Relaxed structures: Pd(111) on Nb2O5(100) (B-type pentoxide structure)

The metal film is strained to fit the substrate, and the learned potential PET-MAD placed it. DFT then relaxed the substrate's upper half and the film's two nearest planes, with the rest of the film rigid.

The substrate's slab alone (24 Nb and 60 O atoms), relaxed in r2SCAN+rVV10:
84
Lattice="4.8681 5.5486 0 -9.7362 5.5486 0 0 0 31.2918" pbc="T T F"
O 0.163 0.683 5.501
O -5.029 3.457 5.5
O -0.161 3.456 5.5
O -4.705 6.231 5.501
O 0.163 6.231 5.501
O -5.029 9.005 5.5
Nb -1.082 1.837 6.291
O -2.546 3.198 6.31
O 2.322 3.198 6.31
Nb -3.788 4.612 6.29
Nb 1.08 4.612 6.29
O -7.188 5.971 6.31
O -2.32 5.971 6.31
O 2.548 5.971 6.31
Nb -5.95 7.386 6.291
Nb -1.082 7.386 6.291
O -2.546 8.746 6.31
Nb -3.788 10.16 6.29
O -0.503 1.952 8.089
O -4.365 4.726 8.088
O 0.503 4.726 8.088
O -5.371 7.501 8.089
O -0.503 7.501 8.089
O -4.365 10.275 8.088
O -2.157 3.862 9.42
O 2.711 3.862 9.42
O -7.579 6.636 9.42
O -2.711 6.636 9.42
O 2.157 6.636 9.42
O -2.157 9.411 9.42
Nb -1.182 2.398 9.815
Nb -8.554 5.172 9.814
Nb -3.686 5.172 9.814
Nb 1.182 5.172 9.814
Nb -6.05 7.947 9.815
Nb -1.182 7.947 9.815
O -0.35 0.518 10.629
O -4.518 3.292 10.629
O 0.35 3.292 10.629
O -5.218 6.066 10.629
O -0.35 6.066 10.629
O -4.518 8.841 10.629
O -2.084 2.234 11.718
O -7.652 5.008 11.718
O -2.784 5.008 11.718
O 2.084 5.008 11.718
O -6.952 7.783 11.718
O -2.084 7.783 11.718
Nb -3.616 3.128 12.534
Nb 1.252 3.127 12.534
Nb -6.12 5.901 12.532
Nb -1.251 5.901 12.532
Nb 3.617 5.901 12.532
Nb -3.616 8.676 12.534
O 0.278 1.663 12.927
O -5.146 4.437 12.927
O -0.277 4.437 12.927
O -4.59 7.211 12.927
O 0.278 7.211 12.927
O -5.146 9.985 12.927
O -2.937 3.573 14.26
O 1.931 3.573 14.26
O -6.801 6.347 14.257
O -1.932 6.347 14.257
O 2.936 6.347 14.257
O -2.937 9.122 14.26
O -0.123 2.329 16.036
O -4.764 5.1 16.039
O 0.104 5.1 16.039
O -4.991 7.878 16.036
O -0.123 7.878 16.036
O -4.764 10.649 16.039
Nb -1.352 0.912 16.055
Nb -3.515 3.685 16.059
Nb 1.353 3.685 16.059
Nb -6.22 6.461 16.055
Nb -1.352 6.461 16.055
Nb -3.515 9.234 16.059
O -2.605 2.067 16.845
O -7.15 4.843 16.85
O -2.282 4.843 16.85
O 2.586 4.843 16.85
O -7.473 7.615 16.845
O -2.605 7.615 16.845

The strained film alone (52 Pd atoms), relaxed in r2SCAN+rVV10:
52
Lattice="4.8681 5.5486 0 -9.7362 5.5486 0 0 0 31.2918" pbc="T T F"
Pd -0.011 1.541 19.02
Pd -4.13 3.248 19.02
Pd -1.509 3.675 19.02
Pd 1.113 4.101 19.02
Pd 3.734 4.528 19.02
Pd -8.249 4.955 19.02
Pd -5.628 5.382 19.02
Pd -3.007 5.809 19.02
Pd -0.385 6.236 19.02
Pd 2.236 6.662 19.02
Pd -7.126 7.516 19.02
Pd -4.505 7.943 19.02
Pd -1.883 8.37 19.02
Pd -1.547 2.142 21.34
Pd 1.074 2.569 21.34
Pd -5.666 3.849 21.34
Pd -3.045 4.276 21.34
Pd -0.424 4.703 21.34
Pd 2.198 5.129 21.34
Pd 4.819 5.556 21.34
Pd -7.164 5.983 21.34
Pd -4.543 6.41 21.34
Pd -1.922 6.837 21.34
Pd 0.7 7.264 21.34
Pd -6.041 8.544 21.34
Pd -3.42 8.971 21.34
Pd -3.055 2.748 23.638
Pd -0.434 3.175 23.638
Pd 2.187 3.602 23.638
Pd -7.175 4.455 23.638
Pd -4.553 4.882 23.638
Pd -1.932 5.309 23.638
Pd 0.689 5.736 23.638
Pd 3.311 6.163 23.638
Pd -8.672 6.589 23.638
Pd -6.051 7.016 23.638
Pd -3.43 7.443 23.638
Pd -0.809 7.87 23.638
Pd -4.928 9.577 23.638
Pd -0.309 1.61 25.884
Pd -4.428 3.317 25.884
Pd -1.807 3.744 25.884
Pd 0.814 4.171 25.884
Pd 3.436 4.598 25.884
Pd -8.548 5.024 25.884
Pd -5.926 5.451 25.884
Pd -3.305 5.878 25.884
Pd -0.684 6.305 25.884
Pd 1.938 6.732 25.884
Pd -7.424 7.585 25.884
Pd -4.803 8.012 25.884
Pd -2.182 8.439 25.884
